Relaxed crystal structures

SnBrCl (Pnma), relaxed in r2SCAN:
{"group": "Pnma", "cell": {"a": 8.568, "b": 4.21, "c": 10.086}, "sites": [["Sn", "4c", 0.1256, 0.25, 0.1622], ["Br", "4c", 0.0012, 0.25, 0.6782], ["Cl", "4c", 0.35, 0.25, 0.4468]]}
